Relaxed surfaces of TbAlCl6 (R-3)

Miller indices refer to the conventional cell with roughly a = 6.2 Å, c = 17.1 Å. A slab's termination, or an adsorbate's site, needn't be the most stable one. Unless it was free, the lattice is the bulk crystal's, which may come from another functional.

A (01-12) slab with CO added as an adsorbate (Al2CCl12OTb2), relaxed in r2SCAN+rVV10 with the first 9 atoms held:
18
Lattice="6.1752 0 0 0 6.7352 0 0 0 24.8151" pbc="T T F"
Cl 0.895 1.038 6.27
Cl 4.704 3.305 7.984
Cl 3.954 6.366 8.14
Tb 0.032 1.093 8.536
Al 3.198 4.489 9.214
Cl 1.169 5.524 9.451
Cl 2.066 2.503 9.578
Cl 5.118 1.334 11.151
Cl 4.145 4.717 11.164
Cl 1.854 0.477 12.609
Cl 0.892 3.584 12.687
Al 6.052 1.561 13.172
Tb 2.94 4.999 13.651
Cl 5.217 6.352 14.108
Cl 4.268 2.709 14.188
C 0.742 1.773 15.151
Cl 2.064 5.223 15.94
O 1.152 1.882 16.186
